Relaxed structures: Fm-3m SrSe(100) on R-3m CuCrO2(11-20)

3 cells of SrSe(100) on 2 of CuCrO2(11-20), with [001] along [1-10-1]; the film is strained by +3.9% and −4.8% in the plane and +0.4% along its normal. The learned potential PET-MAD placed the film on the substrate, for up to three pairs of terminations. DFT then relaxed up to 6 Å on each side of the interface, with the rest of the substrate held and the rest of the film rigid, and the same atoms of each slab alone.

The interface (26 Cr, 26 Cu, 52 O, 18 Se and 18 Sr atoms), relaxed in r2SCAN+rVV10:
140
Lattice="1.6421 5.7314 0 -10.1182 0 0 0 0 50.4" pbc="T T F"
O -7.774 1.85 7.241
O -2.715 1.85 7.241
O -5.755 3.868 7.236
O -0.696 3.868 7.236
Cr -9.296 2.858 7.431
Cr -4.237 2.858 7.431
Cu -5.943 5.724 7.373
Cu -0.884 5.724 7.373
Cr -6.767 2.863 8.622
Cr -1.708 2.863 8.622
O -5.132 1.826 8.783
O -0.073 1.826 8.783
O -8.401 3.898 8.78
O -3.342 3.898 8.78
Cu -3.421 5.728 8.855
Cu 1.638 5.728 8.855
O -7.62 1.856 10.214
O -2.561 1.856 10.214
O -5.912 3.872 10.211
O -0.853 3.872 10.211
Cu -5.94 5.73 10.226
Cu -0.88 5.73 10.226
Cr -9.297 2.864 10.265
Cr -4.237 2.864 10.265
O -5.081 1.849 11.726
O -0.021 1.849 11.726
Cr -6.768 2.867 11.683
Cr -1.709 2.867 11.683
O -8.453 3.882 11.725
O -3.394 3.882 11.725
Cu -3.417 5.731 11.726
Cu 1.643 5.731 11.726
Cu -7.589 0 13.189
Cu -2.53 0 13.189
O -7.597 1.839 13.189
O -2.538 1.839 13.189
Cr -4.238 2.866 13.189
Cr 0.821 2.866 13.189
O -5.938 3.892 13.189
O -0.879 3.892 13.189
Cu -5.059 0 14.673
Cu 0 0 14.673
O -5.068 1.839 14.673
O -0.008 1.839 14.673
Cr -6.768 2.866 14.673
Cr -1.708 2.866 14.673
O -8.468 3.892 14.673
O -3.409 3.892 14.673
Cu -7.589 0 16.158
Cu -2.53 0 16.158
O -7.597 1.839 16.158
O -2.538 1.839 16.158
Cr -4.238 2.866 16.158
Cr 0.821 2.866 16.158
O -5.938 3.892 16.158
O -0.879 3.892 16.158
Cu -5.059 0 17.642
Cu 0 0 17.642
O -5.068 1.839 17.642
O -0.008 1.839 17.642
Cr -6.768 2.866 17.642
Cr -1.708 2.866 17.642
O -8.468 3.892 17.642
O -3.409 3.892 17.642
Cu -7.589 0 19.127
Cu -2.53 0 19.127
O -7.597 1.839 19.127
O -2.538 1.839 19.127
Cr -4.238 2.866 19.127
Cr 0.821 2.866 19.127
O -5.938 3.892 19.127
O -0.879 3.892 19.127
Cu -10.101 0.009 20.61
O -5.078 1.83 20.601
O 0.004 1.848 20.621
Cr -6.768 2.865 20.634
Cr -1.708 2.867 20.597
O -8.457 3.901 20.602
O -3.422 3.884 20.62
Cu -3.434 5.722 20.608
Cu -2.527 0.002 22.009
O -2.55 1.834 22.036
O -0.863 3.901 22.039
O -7.594 1.85 22.125
Cr -4.262 2.841 22.08
Cr -9.272 2.889 22.081
O -5.944 3.876 22.127
Cu -5.948 5.729 22.172
Cr -1.707 2.866 23.537
Cu -10.032 0.054 23.572
O -5.084 1.782 23.582
O 0.027 1.9 23.596
O -3.444 3.828 23.596
O -8.452 3.942 23.589
Cu -3.502 5.672 23.565
Cr -6.768 2.86 23.694
Cu -0.879 5.719 24.699
O -2.463 1.757 24.876
O -0.967 3.952 24.923
Cr -4.144 2.672 24.997
Cr 0.734 3.044 25.002
O -7.752 1.906 25.096
O -5.784 3.809 25.092
Cu -5.945 5.723 25.078
Sr -6.726 2.848 27.273
Sr -2.727 4.829 27.435
Sr -0.482 0.835 27.492
Se -3.773 2.029 27.499
Se 0.439 3.676 27.513
Se -5.876 5.708 27.724
Se -0.576 0.933 30.573
Sr -3.672 1.939 30.642
Se -2.704 4.762 30.56
Se -6.71 2.851 30.68
Sr 0.374 3.761 30.661
Sr -5.87 5.711 30.668
Sr -0.505 0.938 33.76
Se -3.604 1.894 33.76
Sr -6.703 2.849 33.76
Se 0.316 3.804 33.76
Sr -2.783 4.76 33.76
Se -5.882 5.715 33.76
Se -0.505 0.938 36.898
Sr -3.604 1.894 36.898
Se -6.703 2.849 36.898
Sr 0.316 3.804 36.898
Se -2.783 4.76 36.898
Sr -5.882 5.715 36.898
Sr -0.495 0.939 40.039
Se -3.603 1.898 40.012
Sr -6.693 2.85 40.039
Se 0.318 3.809 40.012
Sr -2.773 4.76 40.039
Se -5.881 5.719 40.012
Sr -3.598 1.896 43.079
Sr 0.322 3.807 43.079
Sr -5.876 5.717 43.079
Se -0.499 0.942 43.167
Se -6.697 2.852 43.167
Se -2.777 4.763 43.167

The strained slab of Fm-3m SrSe(100) alone (18 Se and 18 Sr atoms), relaxed in r2SCAN+rVV10:
36
Lattice="1.6421 5.7314 0 -10.1182 0 0 0 0 28.8" pbc="T T F"
Se -3.599 1.898 6.562
Se 0.321 3.809 6.562
Se -5.877 5.719 6.562
Sr -0.5 0.942 6.651
Sr -6.698 2.853 6.651
Sr -2.777 4.763 6.651
Se -0.504 0.943 9.718
Sr -3.601 1.897 9.691
Se -6.702 2.853 9.718
Sr 0.319 3.807 9.691
Se -2.782 4.764 9.718
Sr -5.879 5.718 9.691
Sr -0.506 0.941 12.83
Se -3.605 1.896 12.83
Sr -6.704 2.851 12.83
Se 0.315 3.807 12.83
Sr -2.784 4.762 12.83
Se -5.883 5.717 12.83
Se -0.506 0.941 15.969
Sr -3.605 1.896 15.969
Se -6.704 2.851 15.969
Sr 0.315 3.807 15.969
Se -2.784 4.762 15.969
Sr -5.883 5.717 15.969
Sr -0.496 0.942 19.109
Se -3.604 1.901 19.082
Sr -6.694 2.852 19.109
Se 0.316 3.811 19.082
Sr -2.774 4.763 19.109
Se -5.882 5.722 19.082
Sr -3.599 1.899 22.15
Sr 0.321 3.809 22.15
Sr -5.877 5.72 22.15
Se -0.5 0.945 22.238
Se -6.698 2.855 22.238
Se -2.778 4.766 22.238
